Relaxed structures from a DFT study of S substituting for Si at the coincidence interface of B20 CoSi(001) with O-terminated α-quartz SiO2(0001)

They can include metastable forms and reference structures, such as a clean host or a free molecule. Learned potentials proposed many of the starting structures, and made any amorphous part.

A slab (Co81O84Si116, net moment 23.2 μB), relaxed in r2SCAN with the first 53 atoms held:
281
Lattice="8.7644 0 0 -4.3822 17.5288 0 0 0 35.24" pbc="T T F"
Si 1.779 1.91 15.223
Si 1.935 6.838 15.227
Si 5.923 9.866 15.174
Si 1.665 12.05 15.224
Si -2.712 14.77 15.237
Si 5.79 0.029 15.268
Si 5.902 5.007 15.296
O 5.599 11.293 15.894
O 2.257 5.487 15.989
O 2.32 0.68 16.086
O -2.026 13.551 16.119
O 5.605 1.396 16.151
O 0.958 2.953 16.174
O -3.425 15.816 16.23
O 1.158 16.252 16.186
O 5.63 6.295 16.271
O 6.083 8.739 16.335
O 1.351 13.187 16.349
O 1.503 8 16.36
O 1.635 10.843 16.373
O 6.093 3.86 16.478
Si -2.283 12.115 17.011
Si 5.41 2.585 17.376
Si 5.689 7.503 17.513
Co 2.191 9.478 17.699
Si 1.246 11.928 17.727
Si 1.324 3.064 17.773
Si 1.353 16.142 17.834
Si -3.097 16.15 17.826
Co 2.169 0.791 17.932
Co 6.529 5.221 17.875
Co 2.159 5.287 17.875
Si 1.224 7.343 17.906
Co -2.199 9.685 18.043
Co 2.145 14.01 18.05
Co 6.538 0.801 18.093
Co -2.212 14.024 18.121
Si -0.047 0.686 18.599
Si -0.047 5.081 18.567
Si -0.059 9.455 18.641
Si 4.325 13.792 18.649
Co 3.506 2.916 18.703
Si 4.292 5.077 18.677
Si 4.324 9.534 18.676
Co -0.844 11.763 18.687
Si 4.316 0.619 18.761
Co 7.871 2.94 18.836
Co -0.959 7.318 18.767
Co 3.523 7.393 18.766
Si -0.055 13.936 18.759
Co 3.342 11.687 18.855
Co -0.933 16.084 18.909
Co 3.48 16.097 18.883
O 3.846 3.487 6.538
O -0.755 5.767 6.502
O 3.688 8.125 6.611
O -0.45 11.109 6.557
O -0.423 16.078 6.576
O 7.138 1.267 6.732
O 3.515 12.855 6.782
O 6.395 2.263 7.753
O 1.088 4.447 7.758
O 1.148 9.532 7.793
O 1.083 14.444 7.926
O 2.404 15.057 7.936
O 2.389 5.028 8.032
Si -0.182 5.532 7.993
Si 3.532 3.784 8.1
Si 3.531 8.798 8.071
O 2.456 10.096 8.08
Si -0.074 10.658 8.058
Si 3.465 13.759 8.115
Si -0.102 15.625 8.088
Si 7.649 1.363 8.268
O 4.851 14.473 8.535
O 0.298 1.999 8.616
O 4.867 9.467 8.675
O 0.43 6.815 8.754
O -1.313 9.952 8.808
O -1.336 14.919 8.847
O 2.893 2.535 8.915
O 4.76 4.418 8.933
O 7.416 4.909 8.925
O 0.468 11.818 9.039
O 0.448 16.808 9.044
O 3.003 7.641 9.075
O 7.361 0.179 9.313
O 2.984 12.824 9.345
Si 6.142 9.565 9.65
Si -2.715 14.598 9.605
Si 1.508 2.199 9.672
Si 6.116 4.527 9.796
Si 1.614 7.199 9.771
Si 1.657 12.227 10.036
Si 1.663 17.111 10.049
O 6.434 8.153 10.388
O -2.514 13.221 10.433
O 1.643 0.838 10.509
O 6.43 3.108 10.526
O 1.102 8.456 10.649
O 1.17 3.406 10.692
O -3.092 15.753 10.669
O 1.899 5.972 10.782
O 5.809 10.655 10.805
O 2.12 15.774 10.826
O 5.869 5.641 10.949
O 2.115 10.935 10.894
O 5.53 0.691 11.114
O 1.07 13.341 11.064
Si -2.838 12.09 11.519
Si -2.985 17.124 11.494
Si 1.472 4.675 11.626
Si 6.085 7.115 11.561
Si 1.506 9.649 11.634
Si 5.979 2.115 11.723
Si 1.544 14.668 11.845
O 4.732 7.598 12.311
O 4.551 12.432 12.309
O 0.102 4.941 12.45
O 0.129 10.05 12.372
O 4.407 17.284 12.362
O 4.731 2.751 12.513
O -1.695 17.083 12.465
O 2.692 4.418 12.649
O -1.658 12.008 12.642
O 0.271 15.274 12.618
O 7.236 1.897 12.723
O -1.486 7.053 12.67
O 2.619 9.188 12.702
O 2.718 14.291 12.895
Si 8.18 0.797 13.449
Si 3.839 8.402 13.372
Si -0.638 11.012 13.387
Si -0.651 16.327 13.415
Si 3.779 3.597 13.49
Si -0.538 6.01 13.468
Si 3.832 13.283 13.467
O 0.698 1.522 14.086
O 0.284 17.456 14.11
O 0.655 6.79 14.223
O 4.75 9.492 14.163
O 0.442 11.906 14.204
O 4.721 4.652 14.303
O 4.941 14.137 14.267
O -1.427 10.051 14.434
O 3.053 2.634 14.54
O 3.241 7.378 14.456
O 3.068 12.245 14.478
O -1.494 15.452 14.475
O 7.267 0.054 14.585
O 7.304 5.209 14.552
Co 1.256 2.039 20.015
Si 6.48 4.241 20.009
Si 2.145 4.273 20.015
Co 1.264 6.405 20.048
Co 5.626 6.393 20.026
Si 2.13 8.653 20.035
Co 1.227 10.77 19.982
Co 5.624 2.046 20.088
Si 6.491 8.629 20.07
Co 5.617 10.802 20.114
Si -2.288 12.98 20.09
Si 2.11 13.035 20.119
Co -3.163 15.17 20.143
Si -2.281 17.418 20.123
Si 2.136 17.414 20.131
Co 1.239 15.178 20.18
Si -0.909 10.815 20.842
Si 3.47 2.067 20.883
Si 7.884 2.061 20.9
Co 4.376 4.188 20.944
Si -0.882 6.441 20.857
Si 3.491 6.445 20.866
Si 3.478 10.822 20.912
Co 0.022 4.183 20.958
Co -0.001 8.595 20.954
Co 4.391 8.583 20.974
Co 0.003 12.935 21.028
Co 4.363 12.956 21.04
Si -0.905 15.217 20.982
Si 3.489 15.211 20.953
Co 4.377 17.345 21.044
Co 0.015 17.352 21.042
Co 2.182 5.117 22.209
Co 6.568 5.106 22.174
Si 1.31 7.259 22.248
Co -2.209 9.524 22.235
Co 2.192 9.52 22.236
Co 2.164 0.746 22.271
Co 6.581 0.761 22.278
Si 1.309 2.869 22.292
Si 5.67 2.878 22.295
Si 5.693 7.244 22.262
Si 1.315 11.633 22.309
Si 5.688 11.636 22.325
Co -2.198 13.859 22.256
Co 2.207 13.888 22.292
Si -3.067 16.031 22.366
Si 1.295 16.037 22.379
Si -0.07 5.08 23.066
Si 4.309 5.064 23.075
Co -0.942 7.307 23.117
Co 3.445 7.302 23.118
Si -0.078 9.443 23.097
Si 4.314 9.446 23.116
Si -0.063 0.692 23.19
Si 4.276 0.7 23.162
Co 3.44 2.92 23.157
Co 7.8 2.944 23.162
Co -0.953 11.688 23.194
Co 3.426 11.719 23.218
Si -0.064 13.85 23.154
Si 4.346 13.832 23.18
Co -0.942 16.085 23.229
Co 3.418 16.11 23.226
Co 5.626 2 24.438
Si 2.115 4.245 24.443
Co 1.239 6.382 24.372
Co 5.619 6.38 24.387
Co 1.257 10.73 24.404
Co 5.631 10.736 24.45
Co 1.212 2.023 24.475
Si 6.505 4.261 24.498
Si 2.142 8.598 24.461
Si 6.527 8.606 24.491
Co -3.102 15.139 24.482
Co 1.281 15.14 24.491
Si -2.241 12.981 24.588
Si 2.163 12.97 24.693
Si -2.292 17.37 24.651
Si 2.121 17.376 24.672
Si 3.473 2.121 25.336
Si 7.855 2.107 25.337
Co 4.376 4.226 25.314
Co -0.018 4.254 25.308
Si -0.875 6.457 25.281
Si 3.508 6.456 25.28
Co 0.019 8.569 25.3
Co 4.38 8.555 25.309
Co 0 12.962 25.293
Si 3.51 15.151 25.263
Si 3.497 10.801 25.384
Co 4.396 12.921 25.422
Si -0.873 15.165 25.35
Co -0.062 17.413 25.386
Si -0.779 10.833 25.459
Co 4.346 17.398 25.527
Co 2.144 5.185 26.499
Co 6.536 5.198 26.566
Co 2.158 9.442 26.585
Co -2.167 9.472 26.586
Co 2.13 0.9 26.712
Co 6.525 0.895 26.706
Co -2.114 13.676 26.747
Co 2.337 13.967 26.816
Si 1.237 3.035 26.854
Si 5.606 3.017 26.923
Si 1.248 7.293 26.862
Si 5.64 7.295 26.86
Si 5.734 11.505 26.887
Co 1.113 11.669 26.914
Co 4.903 15.258 27.012
Co 0.893 16.136 27.184
Co -1.462 16.104 27.325
Co -0.933 7.348 27.421
Si 0.059 13.963 27.404
Si 3.08 16.411 27.43
Si 4.304 0.854 27.483
Co 3.406 3.114 27.513
Co 7.791 3.164 27.452
Si 4.405 5.186 27.46
Co 3.424 7.27 27.452
Si 4.35 9.388 27.525
Si -0.055 9.451 27.549
Si -0.052 5.226 27.556
Co 3.438 11.472 27.555
Si -0.155 1.162 27.683
Si 4.519 13.326 27.872
Si -3.309 16.919 28.346
Si 2.443 5.563 28.782
Si 1.905 10.325 28.776
